Relaxed structures from a DFT study of Cl on O's site in amorphous In-Ga-Zn oxide (In:Ga:Zn = 10:1:1)

They can include metastable forms and reference structures, such as a clean host or a free molecule. Learned potentials proposed many of the starting structures, and made any amorphous part.

A periodic cell (ClGa6In60O104Zn6, charge +1), relaxed in r2SCAN:
177
Lattice="13.3499 0 0 0 13.3499 0 0 0 13.3499" pbc="T T T"
O 3.628 3.577 0.127
O 7.363 3.585 0.116
O 10.998 8.627 0.119
O 11.812 11.221 0.242
In 10.458 12.92 0.203
O 9.382 5.91 0.531
Zn 0.576 0.599 0.559
In 7.561 1.372 0.611
O 0.36 4.143 0.733
O 6.127 9.681 0.787
In 3.993 1.532 0.89
In 12.178 2.748 1.045
In 2.213 5.078 0.975
O 4.004 12.754 0.98
O 0.826 9.198 1.146
O 1.4 12.322 1.143
O 5.892 5.473 1.444
In 12.735 7.602 1.516
Zn 0.108 10.993 1.505
In 10.571 10.078 1.602
O 4.09 7.748 1.652
O 8.615 10.216 1.817
O 7.072 12.986 1.819
In 5.334 11.438 1.888
O 5.396 2.389 2.235
O 10.306 12.539 2.227
O 13.111 1.312 2.317
Ga 9.504 6.07 2.328
O 1.209 6.777 2.317
In 6.921 4.003 2.386
O 10.938 3.456 2.497
In 2.479 8.733 2.457
O 7.97 2.152 2.601
In 7.142 8.912 2.566
O 2.771 1.552 2.675
O 11.332 6.302 2.699
O 3.402 10.57 2.722
O 3.142 4.844 2.858
In 2.75 12.598 2.937
In 4.753 6.267 2.969
O 8.622 7.535 3.034
O 11.792 9.011 2.958
In 8.46 11.909 3.12
O 12.868 11.743 3.282
O 8.615 4.867 3.436
In 11.765 0.173 3.5
In 6.355 0.909 3.505
O 6.581 10.66 3.528
O 4.827 12.778 3.628
In 3.999 3.075 3.703
O 0.626 3.904 3.757
In 9.508 2.793 3.861
In 12.085 4.607 3.861
In 1.135 1.901 4.003
O 5.596 4.566 4.116
In 1.659 5.782 4.148
O 5.984 7.643 4.1
O 3.19 7.499 4.203
Zn 11.49 7.441 4.326
In 11.806 10.528 4.543
O 9.791 10.943 4.54
O 10.169 0.933 4.585
O 7.563 12.997 4.779
O 2 13.323 4.835
In 7.952 6.843 4.938
O 12.971 6.243 4.978
O 5.337 1.942 5.074
O 12.883 1.137 5.212
Ga 4.521 8.197 5.223
In 5.822 11.7 5.222
O 2.717 2.624 5.379
O 10.944 3.705 5.384
Cl 1.907 10.018 5.415
O 8.183 2.828 5.564
O 9.973 6.521 5.712
O 7.944 8.731 5.832
O 11.747 8.744 5.793
In 6.292 3.629 5.888
Zn 3.799 0.974 5.965
O 4.803 9.883 5.994
O 2.121 5.468 6.133
In 8.891 0.61 6.23
O 12.625 11.322 6.341
In 0.593 12.919 6.338
In 9.052 10.52 6.411
O 7.354 5.462 6.462
O 4.496 12.639 6.522
In 9.335 4.302 6.617
In 11.885 2.233 6.758
Ga 10.592 7.736 6.945
In 0.061 9.424 6.917
In 0.204 5.81 6.965
O 4.811 7.515 6.965
O 7.056 11.042 7.033
In 2.886 3.793 7.115
In 6.446 9.039 7.218
O 9.85 12.248 7.335
In 3.542 11.057 7.403
O 9.934 2.147 7.528
O 13.112 3.808 7.521
O 4.971 4.224 7.457
O 7.464 0.548 7.724
O 1.008 7.674 7.674
O 9.884 9.157 7.834
O 12.725 0.559 7.88
O 3.752 1.862 7.922
O 11.836 6.865 8.037
O 1.865 12.284 8.045
In 5.91 6.023 8.053
O 9.446 5.013 8.514
In 2.911 7.714 8.53
In 6.733 12.27 8.746
O 7.207 3.1 8.85
O 2.179 4.792 8.82
O 7.248 8.057 8.824
O 12.976 9.863 8.84
In 11.304 12.17 8.797
O 2.923 9.776 8.988
O 4.702 11.867 9.135
In 3.192 0.206 9.209
In 8.6 1.534 9.204
In 5.188 2.851 9.217
In 0.48 3.761 9.514
O 4.413 6.756 9.546
Ga 0.016 0.818 9.641
In 10.791 5.955 9.696
In 13.102 7.896 9.739
In 9.077 9.288 9.735
Ga 8.226 4.415 9.793
O 1.671 1.603 9.854
O 6.776 5.491 9.884
In 1.076 10.974 9.903
O 7.755 10.912 10.037
O 10.173 0.333 10.108
O 12.427 2.318 10.162
O 12.931 12.47 10.168
O 12.692 5.503 10.278
O 10.516 10.817 10.332
O 1.697 7.364 10.368
O 7.284 0.26 10.456
O 4.468 1.211 10.555
O 10.954 7.957 10.588
In 6.496 7.413 10.685
O 9.125 3.042 10.773
In 2.99 5.621 10.754
In 4.167 10.589 10.849
O 4.377 3.938 10.89
Zn 8.983 12.299 10.858
O 2.555 12.025 11
O 9.296 5.666 11.176
O 0.229 9.516 11.341
O 1.451 4.128 11.396
O 5.638 9.193 11.359
Ga 5.774 0.243 11.527
In 10.885 1.876 11.464
In 2.83 2.529 11.579
O 8.26 8.568 11.613
In 11.642 9.98 11.863
O 5.542 11.839 11.998
In 13.043 4.995 12.303
O 5.64 6.539 12.325
In 7.184 10.457 12.312
In 9.741 7.356 12.415
O 3.155 9.487 12.444
In 1.512 8.206 12.462
O 11.288 3.719 12.659
In 9.205 4.14 12.712
O 8.908 11.708 12.684
O 2.753 6.409 12.779
O 2.256 1.096 12.95
In 5.45 4.56 12.908
O 13.151 6.953 12.926
Zn 2.67 12.369 12.94
O 5.761 1.376 12.951
O 12.129 0.96 13.087
O 9.461 1.389 13.122
In 4.712 8.234 13.136

A periodic cell (ClGa6In60O104Zn6, charge +1), relaxed in HSE06:
177
Lattice="13.3499 0 0 0 13.3499 0 0 0 13.3499" pbc="T T T"
O 3.639 3.568 0.11
O 7.356 3.597 0.097
O 10.988 8.609 0.064
O 11.744 11.202 0.303
In 10.421 12.919 0.254
O 9.396 5.92 0.51
Zn 0.574 0.596 0.591
In 7.563 1.379 0.623
O 0.366 4.119 0.727
O 6.157 9.685 0.798
In 4.004 1.529 0.891
In 2.219 5.052 0.964
O 4.011 12.752 0.994
In 12.177 2.738 1.061
O 0.835 9.177 1.174
O 1.398 12.309 1.152
O 5.881 5.468 1.427
Zn 0.101 10.983 1.512
In 12.786 7.554 1.556
O 4.06 7.714 1.598
In 10.576 9.948 1.594
O 7.069 12.997 1.83
O 8.669 10.257 1.871
In 5.355 11.452 1.902
O 5.4 2.389 2.232
O 13.123 1.318 2.334
Ga 9.518 6.067 2.311
O 1.238 6.758 2.34
O 10.212 12.819 2.272
In 6.916 4.008 2.365
In 2.509 8.729 2.45
O 10.964 3.409 2.538
O 7.963 2.167 2.606
In 7.183 8.945 2.576
O 2.793 1.552 2.675
O 11.347 6.265 2.7
O 3.423 10.563 2.706
O 3.151 4.836 2.842
In 4.754 6.277 2.945
In 2.773 12.587 2.934
O 8.645 7.541 3.018
O 11.802 8.958 2.961
In 8.488 11.953 3.134
O 12.739 11.736 3.227
O 8.615 4.862 3.392
In 11.754 0.215 3.525
In 6.355 0.91 3.498
O 6.606 10.682 3.526
O 4.842 12.775 3.637
In 4.003 3.071 3.691
O 0.641 3.881 3.773
In 9.497 2.793 3.871
In 12.102 4.575 3.874
In 1.157 1.878 4.004
O 6.014 7.662 4.046
O 5.589 4.577 4.083
In 1.675 5.752 4.145
O 3.242 7.497 4.189
Zn 11.491 7.397 4.349
In 11.799 10.507 4.536
O 9.804 10.972 4.557
O 10.221 1.001 4.694
O 7.575 13.024 4.784
O 1.938 13.279 4.774
In 7.968 6.879 4.933
O 12.982 6.209 4.979
O 5.367 1.969 5.056
O 12.904 1.152 5.228
Ga 4.574 8.214 5.199
In 5.849 11.703 5.224
O 2.748 2.591 5.382
O 10.931 3.734 5.394
Cl 1.969 9.995 5.441
O 8.186 2.867 5.574
O 9.976 6.556 5.719
In 6.302 3.67 5.839
O 11.777 8.736 5.792
O 7.965 8.756 5.819
Zn 3.886 1.004 6.007
O 4.835 9.893 5.997
O 2.115 5.421 6.119
In 8.892 0.622 6.259
O 12.688 11.291 6.277
In 0.591 12.92 6.335
O 7.351 5.487 6.433
In 9.07 10.54 6.419
O 4.513 12.632 6.506
In 9.333 4.329 6.609
In 11.851 2.224 6.739
O 4.93 7.526 6.917
In 0.094 9.416 6.896
In 0.213 5.786 6.959
Ga 10.617 7.759 6.957
O 7.08 11.053 7.038
In 2.886 3.769 7.109
In 6.485 9.044 7.212
O 9.875 12.256 7.34
O 4.972 4.189 7.426
In 3.552 11.066 7.394
O 9.922 2.151 7.549
O 13.049 3.815 7.535
O 1.022 7.652 7.619
O 7.481 0.55 7.751
O 9.895 9.176 7.832
O 12.713 0.558 7.877
O 3.759 1.849 7.942
In 5.839 5.995 8.015
O 1.882 12.294 8.031
O 11.843 6.865 8.051
O 9.432 5.011 8.504
In 2.835 7.753 8.587
O 2.135 4.723 8.807
O 13.046 9.828 8.825
In 6.734 12.275 8.75
O 7.17 3.102 8.933
O 7.289 8.196 8.875
In 11.248 12.234 8.856
O 2.936 9.795 8.992
O 4.704 11.874 9.13
In 3.19 0.192 9.222
In 8.589 1.561 9.223
In 5.164 2.836 9.228
In 0.422 3.748 9.515
O 4.332 6.726 9.485
Ga 0.021 0.803 9.628
In 10.776 5.937 9.684
In 13.039 7.913 9.744
In 9.062 9.329 9.726
Ga 8.208 4.441 9.789
O 6.786 5.57 9.797
O 1.675 1.564 9.865
In 1.067 10.968 9.915
O 10.149 0.348 10.132
O 7.764 10.956 10.052
O 12.431 2.278 10.196
O 12.926 12.457 10.151
O 12.636 5.441 10.311
O 10.525 10.81 10.347
O 1.615 7.339 10.357
O 7.264 0.277 10.457
O 4.451 1.205 10.57
O 10.949 7.923 10.568
In 2.942 5.584 10.722
In 6.522 7.442 10.668
O 9.145 3.068 10.763
In 4.166 10.588 10.845
O 4.35 3.934 10.872
Zn 8.934 12.352 10.904
O 2.548 11.995 11.008
O 9.26 5.668 11.158
O 1.423 4.096 11.38
O 5.643 9.202 11.359
O 0.203 9.52 11.362
Ga 5.765 0.245 11.534
In 10.88 1.875 11.492
In 2.81 2.519 11.578
O 8.266 8.584 11.61
In 11.631 10.008 11.887
O 5.532 11.835 11.986
In 13.037 4.978 12.318
O 5.635 6.547 12.282
In 7.178 10.467 12.3
In 9.729 7.35 12.38
O 3.154 9.416 12.393
In 1.496 8.174 12.454
O 11.269 3.71 12.691
In 9.194 4.152 12.696
O 2.704 6.352 12.738
O 8.888 11.703 12.705
In 5.433 4.582 12.902
O 2.262 1.099 12.963
O 5.77 1.353 12.969
O 13.159 6.924 12.967
Zn 2.666 12.386 12.951
O 12.102 0.954 13.122
O 9.421 1.354 13.074
In 4.738 8.243 13.124

A periodic cell (Ga6In60O105Zn6), relaxed in r2SCAN:
177
Lattice="13.3499 0 0 0 13.3499 0 0 0 13.3499" pbc="T T T"
O 3.623 3.54 0.094
O 7.364 3.586 0.088
O 10.992 8.452 0.076
In 10.361 12.816 0.287
O 9.435 5.821 0.431
O 11.612 11.069 0.433
Zn 0.569 0.548 0.544
In 7.566 1.409 0.603
O 0.362 4.106 0.709
O 6.15 9.709 0.73
In 4.023 1.518 0.868
In 12.172 2.692 1.02
In 2.243 5.05 0.951
O 4.001 12.729 0.972
O 0.815 9.175 1.074
O 1.379 12.253 1.116
O 5.777 5.421 1.404
In 12.826 7.498 1.447
Zn 0.007 10.966 1.457
O 4.095 7.755 1.607
O 8.641 10.42 1.69
In 10.381 9.506 1.776
O 7.076 13.05 1.804
In 5.388 11.472 1.875
O 5.438 2.398 2.198
Ga 9.63 6.128 2.198
O 1.267 6.716 2.231
O 13.18 1.324 2.301
In 2.497 8.775 2.335
O 10.14 13.123 2.295
In 6.947 4.079 2.351
O 10.945 3.397 2.503
In 7.23 8.984 2.477
O 7.997 2.246 2.606
O 11.451 6.232 2.624
O 2.831 1.555 2.653
O 9.085 7.843 2.675
O 3.193 4.88 2.849
O 3.407 10.572 2.783
In 2.771 12.589 2.905
In 4.791 6.357 2.994
O 11.963 8.91 2.979
In 8.529 11.997 3.088
O 12.778 11.766 3.182
O 8.614 5.102 3.364
In 11.811 0.227 3.499
In 6.391 0.954 3.495
O 6.663 10.728 3.481
O 4.864 12.813 3.61
In 4.057 3.11 3.664
O 0.679 3.893 3.707
O 6.366 7.522 3.675
In 12.131 4.557 3.823
In 9.554 2.713 3.884
In 1.209 1.901 3.97
O 5.629 4.598 4.093
In 1.68 5.775 4.101
O 3.108 7.586 4.13
Zn 11.596 7.398 4.305
O 9.857 10.885 4.434
In 11.884 10.494 4.498
In 8.029 6.821 4.735
O 10.358 0.998 4.799
O 7.637 13.05 4.756
O 2.067 13.298 4.796
O 13.013 6.192 4.965
O 5.396 1.981 5.067
O 12.991 1.155 5.203
In 5.851 11.736 5.187
O 2.776 2.62 5.338
O 10.966 3.731 5.36
O 8.235 2.948 5.529
O 10.019 6.544 5.613
Ga 3.623 8.539 5.565
O 7.995 8.714 5.627
O 11.849 8.732 5.799
Zn 3.872 0.982 5.939
In 6.33 3.69 5.873
O 4.825 9.942 5.865
O 2.138 5.466 6.088
O 13.001 11.205 6.091
In 8.979 0.496 6.274
O 2.285 9.588 6.309
In 9.074 10.441 6.318
In 0.68 12.956 6.329
O 7.344 5.563 6.38
In 9.348 4.478 6.486
O 4.524 12.643 6.53
In 11.834 2.165 6.695
Ga 10.67 7.723 6.895
In 6.383 8.959 6.891
In 0.295 9.376 6.851
O 7.094 10.976 6.935
In 0.227 5.727 6.968
O 4.485 7.597 6.963
In 2.912 3.795 7.069
O 10.001 12.096 7.252
O 4.977 4.276 7.42
In 3.499 11.034 7.372
O 9.941 2.013 7.534
O 13.1 3.724 7.483
O 7.513 0.434 7.699
O 0.949 7.558 7.77
O 9.803 9.052 7.779
O 12.712 0.469 7.854
O 3.785 1.886 7.894
In 5.838 6.119 7.974
O 11.811 6.765 7.984
O 1.887 12.321 8.038
O 9.444 4.941 8.443
In 2.887 7.79 8.572
O 6.955 7.941 8.574
O 12.996 9.885 8.741
In 6.723 12.17 8.68
O 7.189 3.045 8.782
O 2.147 4.731 8.775
In 11.328 12.122 8.842
O 2.893 9.818 9.141
O 4.701 11.84 9.101
In 3.238 0.203 9.164
In 8.592 1.499 9.168
In 5.183 2.899 9.195
In 0.473 3.671 9.477
Ga 0.043 0.762 9.6
In 10.805 5.852 9.63
O 4.364 6.738 9.571
Ga 8.197 4.378 9.71
In 13.061 7.916 9.685
In 9.204 9.294 9.724
O 1.684 1.579 9.806
O 6.749 5.458 9.794
In 1.078 10.949 9.911
O 7.808 10.86 9.961
O 10.172 0.264 10.06
O 12.433 2.232 10.161
O 12.679 5.386 10.244
O 12.951 12.446 10.201
O 7.268 0.211 10.394
O 1.641 7.336 10.372
O 10.585 10.769 10.39
O 4.472 1.215 10.531
O 10.951 7.877 10.502
In 6.452 7.399 10.568
O 9.124 2.991 10.698
In 2.941 5.581 10.699
In 4.146 10.576 10.841
Zn 8.937 12.313 10.825
O 4.372 3.933 10.877
O 2.552 12.029 11.008
O 9.285 5.581 11.087
O 5.646 9.18 11.307
O 0.188 9.499 11.33
O 1.454 4.072 11.359
Ga 5.78 0.232 11.488
In 10.891 1.761 11.455
O 8.267 8.511 11.482
In 2.837 2.489 11.564
In 11.643 9.968 11.992
O 5.536 11.829 11.955
In 7.17 10.44 12.241
In 13.044 4.921 12.264
O 5.787 6.549 12.313
In 9.711 7.262 12.297
In 1.538 8.167 12.401
O 3.177 9.447 12.457
O 11.293 3.632 12.625
In 9.207 4.049 12.626
O 8.837 11.715 12.619
O 2.818 6.364 12.734
O 2.255 1.07 12.949
O 5.769 1.355 12.918
In 5.431 4.573 12.861
O 13.204 6.889 12.852
Zn 2.659 12.351 12.929
O 9.425 1.328 13.032
O 12.093 0.858 13.115
In 4.761 8.192 13.098

A periodic cell (ClGa6In60O104Zn6, charge -1), relaxed in r2SCAN:
177
Lattice="13.3499 0 0 0 13.3499 0 0 0 13.3499" pbc="T T T"
O 11.066 8.47 0.013
O 3.617 3.579 0.138
O 7.332 3.612 0.114
In 10.395 12.886 0.284
O 9.414 5.844 0.409
O 11.624 11.111 0.387
Zn 0.566 0.569 0.601
In 7.591 1.336 0.62
O 0.369 4.191 0.768
O 6.176 9.719 0.771
In 4.004 1.548 0.923
In 2.28 5.11 1.027
O 4.009 12.777 1.037
In 12.195 2.735 1.052
O 0.891 9.172 1.111
O 1.384 12.274 1.137
O 5.699 5.434 1.446
In 12.863 7.515 1.432
Zn 0.038 10.952 1.443
O 4.064 7.804 1.731
In 10.397 9.548 1.669
O 8.661 10.49 1.688
In 5.367 11.443 1.929
O 7.041 13.013 1.866
Ga 9.603 6.134 2.184
O 5.391 2.395 2.275
In 6.899 4.044 2.324
O 1.286 6.742 2.314
O 10.136 13.167 2.283
O 13.159 1.353 2.361
O 10.921 3.432 2.489
O 9.154 7.896 2.484
In 7.319 8.974 2.453
O 7.955 2.195 2.599
O 11.448 6.218 2.55
In 2.488 8.782 2.621
O 2.802 1.53 2.743
O 3.464 10.607 2.751
O 3.173 4.87 2.946
O 11.953 8.918 2.867
In 2.768 12.591 2.973
In 4.803 6.375 3.099
In 8.555 12.018 3.13
O 12.826 11.799 3.165
O 8.56 5.046 3.262
In 11.792 0.197 3.534
In 6.36 0.914 3.538
O 6.497 7.496 3.633
O 6.683 10.639 3.562
In 4.034 3.113 3.74
O 4.858 12.758 3.682
In 9.549 2.667 3.828
O 0.652 3.903 3.817
In 12.096 4.576 3.832
In 1.173 1.897 4.053
O 5.695 4.578 4.162
In 1.663 5.8 4.213
Zn 11.487 7.395 4.204
O 3.333 7.375 4.377
In 12.027 10.418 4.424
O 9.953 10.991 4.441
O 10.322 0.962 4.78
In 7.832 6.533 4.825
Cl 1.193 9.38 4.809
O 7.606 13.015 4.793
O 12.925 6.247 4.915
O 2.067 13.258 4.928
O 5.319 1.915 5.105
In 5.825 11.617 5.218
O 12.976 1.086 5.277
O 2.73 2.656 5.404
O 11.009 3.628 5.358
O 9.871 6.277 5.4
O 8.225 2.767 5.493
O 11.391 8.717 5.636
In 6.331 3.542 5.923
O 8.394 8.449 5.928
Zn 3.809 0.915 6.013
Ga 3.801 8.002 6.058
O 4.67 9.774 6.249
In 8.915 0.604 6.266
O 1.907 5.564 6.276
O 12.658 11.194 6.268
O 5.509 7.244 6.436
In 9.271 10.619 6.353
In 0.585 12.825 6.396
O 7.448 5.278 6.513
In 9.403 4.257 6.563
Ga 10.054 7.709 6.626
O 4.606 12.589 6.583
In 11.887 2.171 6.769
O 7.192 10.939 6.889
In 13.25 5.905 6.957
In 6.625 8.918 6.999
In 2.808 3.839 7.102
In 12.495 9.318 7.32
O 4.915 4.169 7.419
O 9.909 12.298 7.421
O 9.931 2.126 7.547
O 13.062 3.837 7.543
In 3.593 11.056 7.557
O 7.438 0.552 7.696
O 11.352 6.767 7.672
O 10.136 9.284 7.828
O 3.727 1.806 7.928
O 12.741 0.52 7.964
In 5.868 5.94 8.001
O 0.423 7.766 8.072
O 1.903 12.312 8.059
O 9.467 4.813 8.505
In 2.686 7.871 8.461
In 6.724 12.241 8.645
O 7.412 8.231 8.802
O 7.133 3.102 8.873
O 2.3 4.693 8.907
O 12.694 10.454 8.957
In 11.351 12.182 8.968
In 8.568 1.556 9.195
In 5.12 2.837 9.215
O 2.787 9.905 9.206
O 4.725 11.901 9.201
In 3.167 0.234 9.287
O 4.448 6.885 9.398
In 0.51 3.802 9.502
In 10.733 6.009 9.52
Ga 0.017 0.89 9.723
In 9.093 9.387 9.68
Ga 8.208 4.412 9.787
O 6.822 5.583 9.8
O 1.673 1.682 9.892
O 7.75 10.991 9.995
In 1.046 11.086 9.967
O 10.157 0.365 10.116
O 12.424 2.4 10.2
O 12.65 5.548 10.221
In 13.144 7.709 10.165
O 7.215 0.305 10.389
O 1.847 7.39 10.417
O 12.96 12.635 10.447
O 10.993 7.943 10.522
O 10.427 10.878 10.532
O 4.427 1.269 10.619
In 6.451 7.509 10.559
In 3.112 5.692 10.716
O 9.077 3.01 10.777
O 4.426 3.992 10.92
In 4.149 10.623 10.909
Zn 8.899 12.399 10.862
O 9.321 5.624 11.083
O 2.568 12.114 11.054
O 1.459 4.205 11.399
O 5.65 9.238 11.365
O 0.248 9.501 11.352
Ga 5.769 0.275 11.53
In 10.895 1.846 11.486
In 2.808 2.592 11.635
O 8.303 8.653 11.588
In 11.651 10 11.929
O 5.52 11.883 12.026
In 13.043 4.952 12.294
O 5.74 6.595 12.282
In 9.698 7.306 12.3
In 7.178 10.518 12.297
In 1.662 8.259 12.551
O 3.25 9.554 12.551
O 11.321 3.704 12.654
In 9.201 4.062 12.677
O 8.669 12.021 12.713
O 2.884 6.429 12.806
O 13.274 6.957 12.767
In 5.441 4.611 12.886
O 2.241 1.136 13.005
O 5.777 1.376 12.981
Zn 2.687 12.408 12.987
O 12.114 0.926 13.141
O 9.479 1.489 13.129
In 4.785 8.218 13.213

A periodic cell (ClGa6In60O104Zn6, charge -1), relaxed in HSE06:
177
Lattice="13.3499 0 0 0 13.3499 0 0 0 13.3499" pbc="T T T"
O 3.621 3.578 0.139
O 7.343 3.637 0.107
In 10.372 12.861 0.316
O 9.447 5.869 0.373
O 11.64 11.124 0.38
Zn 0.568 0.58 0.626
In 7.585 1.378 0.644
O 0.37 4.164 0.76
O 6.192 9.733 0.774
In 4.015 1.556 0.928
In 2.268 5.096 1.034
O 4.027 12.791 1.045
In 12.189 2.735 1.069
O 0.901 9.159 1.116
O 1.393 12.286 1.155
O 5.691 5.433 1.446
Zn 0.046 10.956 1.45
In 12.892 7.504 1.478
In 10.391 9.534 1.618
O 4.056 7.802 1.714
O 8.691 10.51 1.771
In 5.387 11.467 1.941
O 7.067 13.036 1.882
Ga 9.606 6.152 2.152
O 5.402 2.401 2.275
In 6.9 4.066 2.325
O 1.296 6.719 2.324
O 10.145 13.177 2.304
O 13.163 1.364 2.383
O 9.141 7.908 2.424
O 10.932 3.407 2.523
O 11.448 6.206 2.546
In 7.327 9.005 2.465
O 7.956 2.229 2.612
In 2.509 8.802 2.606
O 2.815 1.548 2.748
O 3.48 10.625 2.731
O 11.921 8.908 2.849
O 3.175 4.869 2.945
In 2.79 12.602 2.975
In 4.802 6.388 3.091
O 8.547 5.088 3.229
O 12.77 11.792 3.153
In 8.576 12.043 3.169
In 11.803 0.21 3.544
In 6.367 0.926 3.538
O 6.505 7.505 3.614
O 6.669 10.655 3.571
In 4.04 3.117 3.731
O 4.873 12.775 3.685
In 9.552 2.652 3.848
O 0.652 3.896 3.838
In 12.099 4.565 3.841
In 1.186 1.895 4.067
O 5.688 4.591 4.144
In 1.669 5.792 4.216
Zn 11.477 7.382 4.207
O 3.345 7.367 4.383
In 11.992 10.415 4.408
O 9.942 11.006 4.497
Cl 1.187 9.354 4.735
O 10.318 0.954 4.781
In 7.843 6.558 4.804
O 7.611 13.04 4.805
O 12.924 6.234 4.907
O 2.026 13.261 4.887
O 5.346 1.948 5.095
In 5.838 11.64 5.223
O 12.975 1.106 5.298
O 2.757 2.66 5.413
O 11.006 3.636 5.372
O 9.873 6.308 5.362
O 8.239 2.807 5.505
O 11.413 8.718 5.643
In 6.344 3.583 5.893
O 8.39 8.446 5.941
Zn 3.865 0.955 6.045
Ga 3.789 8.016 6.062
O 12.722 11.182 6.212
In 8.944 0.589 6.29
O 1.882 5.542 6.275
O 4.662 9.783 6.269
In 9.262 10.613 6.387
In 0.591 12.839 6.395
In 9.408 4.295 6.544
O 7.451 5.31 6.488
O 5.492 7.262 6.456
Ga 10.068 7.715 6.621
O 4.599 12.591 6.563
In 11.886 2.178 6.79
In 13.229 5.898 6.943
O 7.189 10.939 6.892
In 6.619 8.923 6.995
In 2.828 3.853 7.098
In 12.528 9.355 7.292
O 4.934 4.171 7.412
O 9.946 12.281 7.422
O 9.941 2.087 7.554
O 13.021 3.852 7.575
O 11.315 6.691 7.642
In 3.605 11.072 7.563
O 7.481 0.521 7.724
O 10.134 9.268 7.827
O 12.756 0.524 7.974
O 3.744 1.813 7.952
In 5.845 5.954 7.997
O 1.929 12.332 8.046
O 0.375 7.768 8.059
O 9.459 4.761 8.5
In 2.675 7.889 8.469
In 6.736 12.235 8.669
O 7.372 8.259 8.804
O 7.116 3.07 8.942
O 2.295 4.632 8.915
O 12.727 10.501 8.909
In 11.358 12.189 8.982
In 8.579 1.548 9.216
In 5.106 2.849 9.234
O 2.788 9.919 9.208
O 4.733 11.907 9.197
In 3.174 0.239 9.297
O 4.417 6.868 9.401
In 0.488 3.795 9.513
In 10.731 5.959 9.499
Ga 0.022 0.882 9.736
In 9.083 9.374 9.666
Ga 8.192 4.401 9.782
O 6.829 5.604 9.765
O 1.681 1.658 9.914
O 7.764 10.984 9.988
In 1.05 11.084 9.969
O 10.166 0.359 10.138
In 13.111 7.701 10.136
O 12.432 2.381 10.235
O 12.633 5.535 10.243
O 7.233 0.286 10.41
O 1.806 7.367 10.394
O 10.977 7.888 10.468
O 10.449 10.845 10.488
O 12.97 12.624 10.454
O 4.433 1.268 10.628
In 6.432 7.508 10.553
In 3.081 5.679 10.707
O 9.09 3.007 10.789
O 4.407 3.995 10.927
In 4.143 10.623 10.911
Zn 8.911 12.385 10.878
O 9.305 5.617 11.057
O 2.569 12.097 11.063
O 0.221 9.479 11.325
O 1.434 4.188 11.398
O 5.644 9.242 11.363
Ga 5.777 0.277 11.536
In 10.89 1.835 11.516
O 8.282 8.62 11.546
In 2.797 2.595 11.642
In 11.654 10.044 11.924
O 5.525 11.878 12.009
In 9.705 7.312 12.247
In 13.035 4.947 12.31
O 5.701 6.605 12.274
In 7.171 10.503 12.269
In 1.635 8.225 12.54
O 3.234 9.496 12.51
In 9.195 4.103 12.649
O 11.301 3.696 12.678
O 8.744 11.87 12.699
O 2.826 6.391 12.792
O 13.247 6.94 12.823
In 5.422 4.63 12.895
O 2.253 1.148 13.018
O 5.791 1.365 12.993
Zn 2.688 12.436 12.999
O 9.443 1.385 13.101
O 12.101 0.94 13.176
In 4.792 8.242 13.213
O 11.023 8.519 13.286
